Relaxed structures from a DFT study of SiHF2 adsorbed on Si/Ti-terminated C54-TiSi2(131) (axes a < b < c)

They can include metastable forms and reference structures, such as a clean host or a free molecule. Learned potentials proposed many of the starting structures, and made any amorphous part.

A slab (F2HSi49Ti24), relaxed in rev-vdW-DF2 with the first 36 atoms held:
76
Lattice="11.2998 0 0 -0.3276 9.7828 0 0 0 22.5" pbc="T T F"
Ti 2.534 0.134 6.02
Si -0.004 1.211 6
Si 8.731 2.317 6.04
Ti 6.192 3.394 6.02
Si 3.653 4.472 6
Si 1.088 5.578 6.04
Ti 9.849 6.655 6.02
Si 7.311 7.733 6
Si 4.746 8.839 6.04
Si 6.667 0.95 6.576
Si 4.103 2.057 6.615
Ti 1.564 3.134 6.596
Si 10.325 4.211 6.576
Si 7.76 5.317 6.615
Ti 5.221 6.395 6.596
Si 2.682 7.472 6.576
Si 0.117 8.578 6.615
Ti 8.879 9.656 6.596
Si 4.083 0.167 8.302
Si 1.518 1.274 8.342
Ti 10.279 2.351 8.322
Si 7.74 3.428 8.302
Si 5.175 4.535 8.342
Ti 2.636 5.612 8.322
Si 0.098 6.689 8.302
Si 8.832 7.796 8.342
Ti 6.294 8.873 8.322
Si 8.189 1.013 8.918
Ti 5.651 2.09 8.898
Si 3.112 3.168 8.878
Si 0.547 4.274 8.918
Ti 9.308 5.351 8.898
Si 6.769 6.428 8.878
Si 4.204 7.535 8.918
Ti 1.666 8.612 8.898
Si 10.427 9.69 8.878
Si 5.639 0.21 10.609
Si 0.487 2.393 10.599
Si 4.164 5.655 10.618
Si 7.843 8.889 10.607
Ti 3.039 1.334 10.685
Si 9.241 3.529 10.693
Ti 6.701 4.59 10.671
Si 1.606 6.792 10.711
Ti 10.363 7.854 10.691
Ti 9.719 1.037 11.213
Si 7.223 2.151 11.192
Ti 2.084 4.297 11.216
Si 10.879 5.409 11.178
Ti 5.75 7.544 11.219
Si 3.246 8.68 11.207
Si 0.94 0.016 11.302
Si 4.613 3.265 11.289
Si 8.271 6.507 11.285
Si 4.749 1.217 12.733
Ti 7.155 0.24 12.847
Si 1.829 2.446 12.932
Ti 10.754 3.548 12.886
Si 8.293 4.516 12.944
Ti 3.157 6.82 12.906
Si 5.652 5.697 12.996
Si 0.71 7.853 12.96
Si 9.301 8.976 12.977
Si 3.578 4.371 13.43
Ti 2.637 0.112 13.548
Si 8.722 2.088 13.52
Si 1.068 5.399 13.503
Ti 9.865 6.514 13.455
Si 7.278 7.549 13.502
Si 11.178 1.07 13.553
Ti 6.149 3.185 13.575
Si 4.811 8.61 13.561
Si 3.616 2.281 14.767
H 3.339 0.719 15.215
F 5.257 2.481 15.397
F 2.898 2.844 16.111

A slab (F2HSi49Ti24), relaxed in rev-vdW-DF2 with the first 36 atoms held:
76
Lattice="11.2998 0 0 -0.3276 9.7828 0 0 0 22.5" pbc="T T F"
Ti 2.534 0.134 6.02
Si -0.004 1.211 6
Si 8.731 2.317 6.04
Ti 6.192 3.394 6.02
Si 3.653 4.472 6
Si 1.088 5.578 6.04
Ti 9.849 6.655 6.02
Si 7.311 7.733 6
Si 4.746 8.839 6.04
Si 6.667 0.95 6.576
Si 4.103 2.057 6.615
Ti 1.564 3.134 6.596
Si 10.325 4.211 6.576
Si 7.76 5.317 6.615
Ti 5.221 6.395 6.596
Si 2.682 7.472 6.576
Si 0.117 8.578 6.615
Ti 8.879 9.656 6.596
Si 4.083 0.167 8.302
Si 1.518 1.274 8.342
Ti 10.279 2.351 8.322
Si 7.74 3.428 8.302
Si 5.175 4.535 8.342
Ti 2.636 5.612 8.322
Si 0.098 6.689 8.302
Si 8.832 7.796 8.342
Ti 6.294 8.873 8.322
Si 8.189 1.013 8.918
Ti 5.651 2.09 8.898
Si 3.112 3.168 8.878
Si 0.547 4.274 8.918
Ti 9.308 5.351 8.898
Si 6.769 6.428 8.878
Si 4.204 7.535 8.918
Ti 1.666 8.612 8.898
Si 10.427 9.69 8.878
Si 0.531 2.372 10.61
Si 9.295 3.48 10.62
Si 4.149 5.655 10.607
Si 7.823 8.917 10.615
Si 5.593 0.271 10.706
Ti 3.049 1.332 10.693
Ti 6.698 4.596 10.693
Si 1.6 6.79 10.693
Ti 10.361 7.853 10.67
Ti 9.742 1.024 11.196
Si 7.232 2.159 11.202
Ti 2.079 4.301 11.206
Si 10.88 5.413 11.195
Ti 5.744 7.558 11.22
Si 3.24 8.669 11.177
Si 4.604 3.273 11.295
Si 8.277 6.52 11.292
Si 0.63 9.77 11.281
Si 8.39 4.479 12.766
Ti 7.145 0.305 12.897
Ti 10.81 3.508 12.853
Ti 3.12 6.81 12.892
Si 0.653 7.779 12.94
Si 4.694 1.331 12.959
Si 1.99 2.465 12.983
Si 5.518 5.709 12.957
Si 9.31 8.985 12.998
Si 7.268 7.657 13.414
Ti 2.223 9.781 13.449
Si -0.025 1.031 13.493
Si 8.835 2.041 13.541
Si 3.547 4.329 13.527
Si 1.088 5.347 13.522
Si 4.73 8.665 13.501
Ti 6.275 3.348 13.563
Ti 9.8 6.459 13.583
Si 7.318 5.617 14.824
F 6.955 3.955 15.444
F 8.978 5.772 15.443
H 6.646 6.22 16.013

A slab (F2HSi49Ti24), relaxed in rev-vdW-DF2 with the first 36 atoms held:
76
Lattice="11.2998 0 0 -0.3276 9.7828 0 0 0 22.5" pbc="T T F"
Ti 2.534 0.134 6.02
Si -0.004 1.211 6
Si 8.731 2.317 6.04
Ti 6.192 3.394 6.02
Si 3.653 4.472 6
Si 1.088 5.578 6.04
Ti 9.849 6.655 6.02
Si 7.311 7.733 6
Si 4.746 8.839 6.04
Si 6.667 0.95 6.576
Si 4.103 2.057 6.615
Ti 1.564 3.134 6.596
Si 10.325 4.211 6.576
Si 7.76 5.317 6.615
Ti 5.221 6.395 6.596
Si 2.682 7.472 6.576
Si 0.117 8.578 6.615
Ti 8.879 9.656 6.596
Si 4.083 0.167 8.302
Si 1.518 1.274 8.342
Ti 10.279 2.351 8.322
Si 7.74 3.428 8.302
Si 5.175 4.535 8.342
Ti 2.636 5.612 8.322
Si 0.098 6.689 8.302
Si 8.832 7.796 8.342
Ti 6.294 8.873 8.322
Si 8.189 1.013 8.918
Ti 5.651 2.09 8.898
Si 3.112 3.168 8.878
Si 0.547 4.274 8.918
Ti 9.308 5.351 8.898
Si 6.769 6.428 8.878
Si 4.204 7.535 8.918
Ti 1.666 8.612 8.898
Si 10.427 9.69 8.878
Si 0.531 2.375 10.611
Si 9.293 3.474 10.61
Si 4.152 5.654 10.614
Si 7.823 8.916 10.618
Si 5.592 0.271 10.707
Ti 3.047 1.334 10.694
Ti 6.693 4.594 10.685
Si 1.597 6.791 10.695
Ti 10.357 7.853 10.673
Ti 9.742 1.024 11.197
Si 7.227 2.157 11.202
Ti 2.076 4.306 11.216
Si 10.877 5.409 11.188
Ti 5.743 7.558 11.217
Si 3.239 8.669 11.178
Si 4.605 3.272 11.301
Si 8.273 6.513 11.286
Si 0.627 9.772 11.278
Si 8.395 4.465 12.74
Ti 7.138 0.311 12.901
Ti 10.81 3.508 12.856
Ti 3.117 6.815 12.896
Si 0.649 7.789 12.932
Si 4.692 1.337 12.96
Si 1.998 2.47 12.99
Si 5.544 5.738 12.989
Si 9.32 9.001 13.013
Si 7.287 7.669 13.396
Ti 2.551 0.001 13.451
Si -0.019 1.037 13.49
Si 8.831 2.043 13.542
Si 3.56 4.337 13.524
Si 1.069 5.366 13.523
Si 4.73 8.665 13.504
Ti 6.279 3.341 13.556
Ti 9.771 6.443 13.57
Si 7.456 5.659 14.781
H 9.015 5.75 15.246
F 7.028 4.04 15.397
F 6.841 6.337 16.125

A slab (F2HSi49Ti24), relaxed in rev-vdW-DF2 with the first 36 atoms held:
76
Lattice="11.2998 0 0 -0.3276 9.7828 0 0 0 22.5" pbc="T T F"
Ti 2.534 0.134 6.02
Si -0.004 1.211 6
Si 8.731 2.317 6.04
Ti 6.192 3.394 6.02
Si 3.653 4.472 6
Si 1.088 5.578 6.04
Ti 9.849 6.655 6.02
Si 7.311 7.733 6
Si 4.746 8.839 6.04
Si 6.667 0.95 6.576
Si 4.103 2.057 6.615
Ti 1.564 3.134 6.596
Si 10.325 4.211 6.576
Si 7.76 5.317 6.615
Ti 5.221 6.395 6.596
Si 2.682 7.472 6.576
Si 0.117 8.578 6.615
Ti 8.879 9.656 6.596
Si 4.083 0.167 8.302
Si 1.518 1.274 8.342
Ti 10.279 2.351 8.322
Si 7.74 3.428 8.302
Si 5.175 4.535 8.342
Ti 2.636 5.612 8.322
Si 0.098 6.689 8.302
Si 8.832 7.796 8.342
Ti 6.294 8.873 8.322
Si 8.189 1.013 8.918
Ti 5.651 2.09 8.898
Si 3.112 3.168 8.878
Si 0.547 4.274 8.918
Ti 9.308 5.351 8.898
Si 6.769 6.428 8.878
Si 4.204 7.535 8.918
Ti 1.666 8.612 8.898
Si 10.427 9.69 8.878
Si 5.633 0.208 10.63
Ti 3.032 1.325 10.622
Si 0.515 2.392 10.623
Si 4.157 5.663 10.615
Si 9.249 3.514 10.683
Ti 6.701 4.581 10.677
Si 1.599 6.791 10.7
Ti 10.36 7.861 10.698
Si 7.834 8.909 10.658
Ti 9.746 1.042 11.206
Si 7.223 2.13 11.199
Ti 2.079 4.31 11.19
Si 10.882 5.409 11.184
Ti 5.752 7.53 11.222
Si 3.227 8.669 11.202
Si 0.964 0.008 11.319
Si 4.588 3.292 11.252
Si 8.27 6.506 11.272
Si 4.631 1.292 12.605
Ti 10.777 3.536 12.888
Si 8.307 4.51 12.925
Ti 3.142 6.785 12.892
Ti 7.052 0.288 12.989
Si 1.978 2.477 12.964
Si 5.602 5.677 13.003
Si 0.707 7.854 12.966
Si 9.317 9.022 13.022
Ti 9.861 6.525 13.444
Si 7.337 7.504 13.422
Si -0.024 1.063 13.53
Si 8.758 2.087 13.512
Ti 6.167 3.143 13.525
Si 3.566 4.305 13.5
Si 1.096 5.367 13.517
Si 4.784 8.532 13.507
Ti 2.655 0.052 13.573
Si 5.572 0.988 15.051
H 5.418 2.595 15.225
F 3.877 0.678 15.339
F 6.077 0.649 16.546
